Relaxed surfaces of Mn2SiO4 (I-42d)

Miller indices refer to the conventional cell with roughly a = 7.2 Å, c = 6.6 Å. A slab's termination, or an adsorbate's site, needn't be the most stable one. Unless it was free, the lattice is the bulk crystal's, which may come from another functional.

A (111) slab (24 Mn, 48 O and 12 Si atoms), relaxed in r2SCAN with the first 39 atoms held:
84
Lattice="9.7813 0 0 4.5139 8.6775 0 0 0 28.5259" pbc="T T F"
Si 7.524 4.568 11.456
O 8.112 6.084 11.636
Mn 10.077 6.632 11.611
O 5.808 1.64 11.792
O 10.63 2.401 12.233
O 13.071 6.775 12.182
Mn 3.843 1.818 12.311
Si 11.287 3.883 12.465
O 3.122 3.704 12.644
Mn 4.515 5.194 12.619
O 7.897 3.711 12.8
O 10.798 7.637 13.241
O 6.023 7.785 13.19
Mn 7.149 1.886 13.319
Si 12.415 7.536 13.473
Mn 0.672 0.923 13.627
O 8.489 0.375 13.653
O 10.699 4.608 13.809
O 3.667 1.066 14.199
O 5.74 5.37 14.249
Mn 8.734 4.787 14.327
Si 6.396 6.851 14.481
Mn 9.406 8.163 14.636
O 8.013 6.673 14.661
O 12.788 6.68 14.817
O 6.4 2.076 15.207
O 1.394 1.929 15.258
Mn 12.039 4.855 15.336
Si 3.011 1.827 15.49
Mn 5.563 3.892 15.644
O 3.598 3.344 15.669
O 5.808 7.577 15.825
O 8.558 4.035 16.215
Mn 13.625 7.755 16.344
O 10.63 8.339 16.266
Si 6.773 1.142 16.498
O 8.39 0.964 16.678
Mn 9.782 2.454 16.652
O 3.383 0.971 16.834
O 5.473 7.631 7.164
Mn 1.136 0.788 7.579
O 3.08 1.198 8.024
O 6.106 5.17 8.258
Si 6.127 6.795 8.363
O 7.801 7.01 8.479
Mn 8.141 5.109 8.666
Mn 9.014 8.667 8.774
O 5.854 1.717 9.138
O 10.79 2.015 9.125
Si 2.644 1.968 9.424
Mn 5.264 3.691 9.453
O 3.347 3.348 9.711
O 5.487 7.35 9.793
O 8.135 3.853 10.104
O 10.414 8.077 10.201
Si 6.431 0.944 10.437
Mn 13.479 7.791 10.522
O 3.023 0.856 10.631
O 8.077 0.88 10.554
Mn 9.495 2.452 10.586
O 5.916 4.656 11.229
O 10.764 4.783 11.231
Mn 6.873 7.694 11.321
O 11.344 5.115 17.222
O 6.238 4.938 17.284
Mn 7.003 7.862 17.385
Si 7.886 4.828 17.524
O 8.404 6.399 17.689
Mn 10.443 6.876 17.759
O 6.193 1.828 17.876
Mn 4.249 2.337 18.04
O 1.36 2.596 18.09
O 4.754 7.546 18.197
Si 11.611 4.069 18.482
O 3.513 4.04 18.723
Mn 4.952 5.495 18.738
O 8.14 3.968 18.842
O 11.956 7.363 19.044
Mn 8.013 2.101 19.165
Si 13.479 7.861 19.45
O 10.958 4.669 19.834
O 8.95 0.668 19.996
O 4.164 6.613 20.457
Mn 12.153 5.862 20.586
